Relaxed structures from a DFT study of one Li atom on free-standing monolayer 1H-MoS2 with O in place of one S of the upper face

They can include metastable forms and reference structures, such as a clean host or a free molecule. Learned potentials proposed many of the starting structures, and made any amorphous part.

A slab (LiMo27OS53, net moment 1 μB), relaxed in r2SCAN+rVV10:
82
Lattice="14.2758 8.2421 0 -14.2758 8.2421 0 0 0 17" pbc="T T F"
S -14.265 8.24 6.342
S 1.606 2.746 6.476
S -4.765 2.755 6.515
S -1.595 2.762 6.476
S 4.769 2.753 6.513
S -9.51 5.495 6.504
S -6.344 5.501 6.524
S -3.177 5.493 6.521
S 0.006 5.505 6.502
S 3.18 5.495 6.519
S 6.347 5.499 6.522
S -7.93 8.247 6.517
S -4.756 8.244 6.527
S -1.585 8.244 6.522
S 1.591 8.245 6.521
S 4.762 8.245 6.527
S 11.09 8.249 6.475
S -11.097 8.259 6.477
S 7.934 8.253 6.521
S -6.341 10.99 6.521
S -3.165 10.988 6.519
S 0.005 10.984 6.513
S 3.172 10.993 6.517
S 6.344 10.991 6.524
S -4.761 13.732 6.502
S -1.572 13.727 6.476
S 1.578 13.729 6.478
Mo -1.531 0.888 7.954
Mo 1.539 0.892 7.983
Mo 0.017 3.653 8.03
Mo -11.117 6.423 8.033
Mo -3.152 14.65 8.03
Mo 0 14.712 7.983
Mo -6.345 3.667 8.078
Mo -3.175 3.653 8.066
Mo 3.172 3.651 8.064
Mo 6.349 3.666 8.074
Mo -7.937 6.417 8.07
Mo -4.756 6.412 8.08
Mo -1.583 6.405 8.069
Mo 1.589 6.408 8.069
Mo 4.762 6.411 8.078
Mo 7.942 6.416 8.069
Mo -9.529 9.161 8.061
Mo -6.346 9.161 8.078
Mo -3.168 9.161 8.078
Mo 0.003 9.159 8.074
Mo 3.173 9.164 8.078
Mo 6.348 9.162 8.08
Mo 9.529 9.172 8.065
Mo -4.752 11.91 8.069
Mo -1.572 11.918 8.064
Mo 1.581 11.92 8.061
Mo 4.753 11.913 8.07
O -0.005 0.007 9.088
S -4.753 2.748 9.626
S -1.544 2.695 9.578
S 1.562 2.689 9.585
S -9.541 5.512 9.61
S -6.352 5.503 9.63
S -3.166 5.483 9.624
S 0.008 5.471 9.608
S 3.17 5.483 9.623
S 6.354 5.499 9.627
S -7.948 8.247 9.624
S -4.756 8.246 9.632
S -1.581 8.238 9.627
S 1.587 8.239 9.628
S 4.761 8.244 9.632
S 7.948 8.249 9.624
S 11.174 8.237 9.578
S -11.17 8.25 9.58
S -9.52 10.984 9.621
S -6.338 10.996 9.628
S -3.16 11.003 9.623
S 0.007 11.001 9.621
S 3.163 11.008 9.625
S 6.338 10.997 9.63
S -4.731 13.748 9.608
S -1.544 13.793 9.585
S 1.549 13.797 9.58
Li -0.85 0.496 10.658

A slab (LiMo27OS53, net moment 1 μB), relaxed in r2SCAN+rVV10:
82
Lattice="14.2758 8.2421 0 -14.2758 8.2421 0 0 0 17" pbc="T T F"
S -0.001 0.005 6.352
S -4.768 2.762 6.52
S -1.601 2.761 6.49
S 1.599 2.761 6.489
S 4.766 2.762 6.52
S -9.513 5.5 6.507
S -6.345 5.508 6.527
S -3.181 5.499 6.529
S -0.001 5.511 6.511
S 3.178 5.499 6.529
S 6.343 5.508 6.527
S 9.511 5.5 6.507
S -11.095 8.262 6.48
S -7.932 8.257 6.521
S -4.76 8.251 6.531
S -1.588 8.251 6.527
S 1.586 8.251 6.527
S 4.758 8.251 6.531
S 7.93 8.257 6.522
S 11.093 8.262 6.48
S -6.343 11 6.526
S -3.17 10.998 6.522
S -0.001 10.991 6.517
S 3.168 10.998 6.522
S 6.341 10.999 6.526
S -1.575 13.737 6.481
S 1.572 13.737 6.481
Mo -1.539 0.893 7.979
Mo 1.538 0.893 7.978
Mo -0.001 3.663 8.041
Mo -11.122 6.424 8.036
Mo 11.12 6.424 8.036
Mo -0.001 14.718 7.99
Mo -6.349 3.675 8.081
Mo -3.178 3.658 8.075
Mo 3.175 3.658 8.075
Mo 6.347 3.675 8.081
Mo -7.94 6.425 8.073
Mo -4.761 6.419 8.085
Mo -1.586 6.414 8.077
Mo 1.584 6.414 8.077
Mo 4.759 6.419 8.085
Mo 7.938 6.425 8.073
Mo -9.529 9.171 8.066
Mo -6.349 9.169 8.082
Mo -3.172 9.171 8.082
Mo -0.001 9.168 8.079
Mo 3.169 9.171 8.082
Mo 6.346 9.169 8.082
Mo 9.526 9.171 8.066
Mo -4.753 11.92 8.073
Mo -1.578 11.927 8.066
Mo 1.576 11.927 8.065
Mo 4.751 11.92 8.073
O 0 0.008 9.092
S -4.761 2.749 9.629
S -1.556 2.702 9.598
S 1.554 2.702 9.598
S 4.758 2.748 9.628
S -9.544 5.517 9.612
S -6.355 5.509 9.634
S -3.172 5.493 9.631
S -0.001 5.481 9.617
S 3.17 5.493 9.631
S 6.353 5.509 9.634
S 9.542 5.517 9.613
S -1.585 8.249 9.633
S 1.583 8.249 9.633
S -11.169 8.252 9.581
S -7.949 8.255 9.628
S -4.76 8.254 9.637
S 4.758 8.254 9.637
S 7.947 8.255 9.628
S 11.167 8.252 9.581
S -6.337 11.005 9.633
S -3.163 11.015 9.627
S -0.001 11.009 9.625
S 3.161 11.015 9.627
S 6.335 11.005 9.632
S -1.549 13.802 9.587
S 1.546 13.802 9.587
Li -0.003 0.97 10.649

A slab (LiMo27OS53, net moment 1 μB), relaxed in r2SCAN+rVV10:
82
Lattice="14.2758 8.2421 0 -14.2758 8.2421 0 0 0 17" pbc="T T F"
Li -0.001 14.564 6.144
S -0.001 0.037 7.52
S -4.771 2.758 7.731
S -1.607 2.754 7.691
S 1.605 2.754 7.691
S 4.769 2.758 7.731
S -9.502 5.494 7.722
S -6.344 5.496 7.745
S -3.177 5.494 7.738
S -0.001 5.5 7.724
S 3.176 5.494 7.738
S 6.342 5.496 7.745
S 9.5 5.494 7.723
S -7.925 8.246 7.739
S -4.762 8.239 7.749
S -1.594 8.232 7.742
S 1.592 8.232 7.742
S 4.759 8.239 7.749
S 7.923 8.245 7.739
S -11.089 8.264 7.685
S 11.086 8.264 7.685
S -6.345 10.988 7.745
S -3.177 10.976 7.735
S -0.001 10.963 7.719
S 3.175 10.976 7.735
S 6.343 10.988 7.745
S -1.603 13.715 7.693
S 1.601 13.715 7.693
Mo 1.539 0.887 9.185
Mo -0.001 3.642 9.248
Mo -11.107 6.436 9.243
Mo 11.105 6.436 9.243
Mo 12.734 9.13 9.184
Mo -0.001 14.736 9.184
Mo -6.348 3.665 9.297
Mo -3.169 3.652 9.278
Mo 3.167 3.652 9.278
Mo 6.346 3.664 9.297
Mo -7.936 6.413 9.291
Mo -4.758 6.406 9.302
Mo -1.587 6.398 9.291
Mo 1.585 6.398 9.291
Mo 4.756 6.406 9.302
Mo 7.934 6.413 9.291
Mo -0.001 9.15 9.288
Mo -9.531 9.164 9.275
Mo -6.347 9.159 9.301
Mo -3.174 9.156 9.298
Mo 3.172 9.156 9.298
Mo 6.345 9.159 9.301
Mo 9.528 9.163 9.275
Mo -4.752 11.91 9.289
Mo -1.574 11.894 9.269
Mo 1.571 11.894 9.269
Mo 4.75 11.911 9.288
O -0.001 0.009 10.231
S -4.748 2.742 10.84
S -1.558 2.676 10.794
S 1.556 2.676 10.794
S 4.746 2.742 10.84
S -9.548 5.516 10.827
S -3.164 5.473 10.847
S -0.001 5.458 10.83
S 3.162 5.473 10.847
S 9.545 5.516 10.828
S -7.952 8.246 10.844
S -1.585 8.231 10.847
S 1.583 8.231 10.847
S 7.95 8.246 10.844
S -11.178 8.253 10.794
S 11.176 8.253 10.794
S -6.339 10.995 10.85
S -3.157 11.002 10.841
S -0.001 10.996 10.834
S 3.155 11.003 10.841
S 6.337 10.996 10.85
S -1.544 13.795 10.775
S 1.542 13.795 10.775
S -6.353 5.495 10.853
S 6.351 5.495 10.853
S -4.759 8.242 10.856
S 4.757 8.242 10.856

A slab (LiMo27OS53, net moment 1 μB), relaxed in r2SCAN+rVV10:
82
Lattice="14.2758 8.2421 0 -14.2758 8.2421 0 0 0 17" pbc="T T F"
Li 1.674 15.506 6.121
S -0.021 0.013 7.542
S -1.612 2.756 7.711
S 1.597 2.756 7.714
S -9.504 5.487 7.742
S -0.004 5.503 7.747
S 9.509 5.493 7.748
S -11.088 8.267 7.712
S 11.084 8.257 7.712
S -1.588 13.723 7.717
S 1.574 13.709 7.715
S -4.772 2.755 7.754
S 4.774 2.766 7.752
S -6.342 5.496 7.767
S -3.177 5.498 7.762
S 3.175 5.494 7.76
S 6.347 5.5 7.768
S -7.916 8.247 7.758
S -4.755 8.243 7.772
S -1.592 8.237 7.768
S 1.589 8.234 7.765
S 4.76 8.238 7.772
S 7.926 8.243 7.763
S -6.339 10.99 7.767
S -3.17 10.986 7.762
S -0.008 10.966 7.75
S 3.174 10.971 7.758
S 6.346 10.985 7.768
Mo -1.544 0.892 9.205
Mo 1.518 0.891 9.209
Mo -0.011 14.727 9.211
Mo -0.007 3.643 9.27
Mo -6.347 3.665 9.319
Mo -3.171 3.653 9.3
Mo 3.168 3.651 9.298
Mo 6.35 3.666 9.318
Mo -11.111 6.418 9.265
Mo -7.937 6.413 9.31
Mo -4.758 6.409 9.324
Mo -1.587 6.402 9.315
Mo 1.586 6.399 9.314
Mo 4.757 6.405 9.324
Mo 7.939 6.414 9.316
Mo 11.116 6.427 9.272
Mo -9.518 9.171 9.292
Mo -6.343 9.161 9.321
Mo -3.17 9.161 9.325
Mo -0.001 9.151 9.317
Mo 3.171 9.153 9.321
Mo 6.347 9.157 9.324
Mo 9.528 9.162 9.301
Mo -4.75 11.911 9.315
Mo -1.576 11.912 9.3
Mo 1.574 11.894 9.293
Mo 4.751 11.908 9.31
O -0.011 0.009 10.255
S -1.561 2.675 10.816
S 1.552 2.677 10.814
S -9.549 5.513 10.848
S -11.177 8.253 10.802
S 11.179 8.255 10.817
S -1.542 13.8 10.815
S 1.543 13.791 10.801
S -4.75 2.743 10.863
S 4.748 2.742 10.859
S -6.354 5.497 10.873
S -3.166 5.475 10.869
S -0.002 5.459 10.852
S 3.163 5.471 10.869
S 6.353 5.496 10.875
S 9.547 5.515 10.854
S -7.95 8.249 10.863
S -4.759 8.244 10.879
S -1.584 8.233 10.874
S 1.585 8.23 10.873
S 4.757 8.24 10.879
S 7.951 8.245 10.87
S -6.337 10.995 10.873
S -3.156 11.008 10.869
S 0 10.998 10.86
S 3.156 10.999 10.863
S 6.338 10.995 10.872

A slab (LiMo27OS53, net moment 1 μB), relaxed in r2SCAN+rVV10:
82
Lattice="14.2758 8.2421 0 -14.2758 8.2421 0 0 0 17" pbc="T T F"
Li -0.017 1.928 6.121
S -0.016 16.448 7.541
S -1.633 2.739 7.713
S 1.6 2.738 7.712
S -0.016 5.499 7.741
S -11.106 8.236 7.713
S 11.074 8.235 7.715
S -4.78 13.718 7.748
S -1.598 13.7 7.711
S 1.566 13.7 7.711
S 4.749 13.719 7.747
S -6.365 5.49 7.766
S -3.202 5.494 7.757
S 3.169 5.495 7.757
S 6.332 5.49 7.767
S -7.945 8.234 7.761
S -4.778 8.234 7.772
S -1.606 8.234 7.767
S 1.573 8.233 7.766
S 4.745 8.234 7.772
S 7.913 8.234 7.761
S -9.509 10.982 7.751
S -6.355 10.978 7.768
S -3.189 10.974 7.763
S -0.016 10.963 7.754
S 3.157 10.973 7.762
S 6.322 10.977 7.768
S 9.476 10.983 7.75
Mo -12.762 9.101 9.208
Mo 12.731 9.1 9.209
Mo -0.016 14.69 9.203
Mo -3.203 3.646 9.291
Mo -0.016 3.641 9.264
Mo 3.168 3.646 9.292
Mo -7.956 6.405 9.314
Mo -4.779 6.4 9.321
Mo -1.603 6.393 9.309
Mo 1.57 6.393 9.309
Mo 4.746 6.401 9.321
Mo 7.924 6.405 9.315
Mo -9.546 9.149 9.298
Mo -6.365 9.148 9.325
Mo -3.188 9.149 9.324
Mo -0.016 9.144 9.319
Mo 3.155 9.148 9.324
Mo 6.333 9.148 9.325
Mo 9.512 9.152 9.298
Mo -7.942 11.897 9.317
Mo -4.767 11.899 9.315
Mo -1.593 11.902 9.301
Mo 1.562 11.9 9.3
Mo 4.734 11.899 9.315
Mo 7.909 11.898 9.317
Mo -3.168 14.643 9.271
Mo 3.137 14.644 9.27
O -0.016 16.459 10.254
S -1.576 2.67 10.8
S 1.542 2.668 10.8
S -0.016 5.447 10.846
S -11.198 8.238 10.813
S 11.163 8.238 10.813
S -1.553 13.785 10.817
S 1.522 13.784 10.815
S -6.37 5.489 10.873
S -3.187 5.464 10.863
S 3.153 5.465 10.863
S 6.337 5.488 10.873
S -7.972 8.236 10.868
S -4.776 8.231 10.879
S -1.601 8.223 10.872
S 1.567 8.222 10.873
S 4.744 8.23 10.879
S 7.939 8.236 10.869
S -9.543 10.972 10.859
S -6.355 10.985 10.875
S -3.176 10.994 10.87
S -0.015 10.988 10.863
S 3.143 10.994 10.869
S 6.323 10.986 10.874
S 9.51 10.973 10.859
S -4.743 13.741 10.854
S 4.711 13.742 10.853
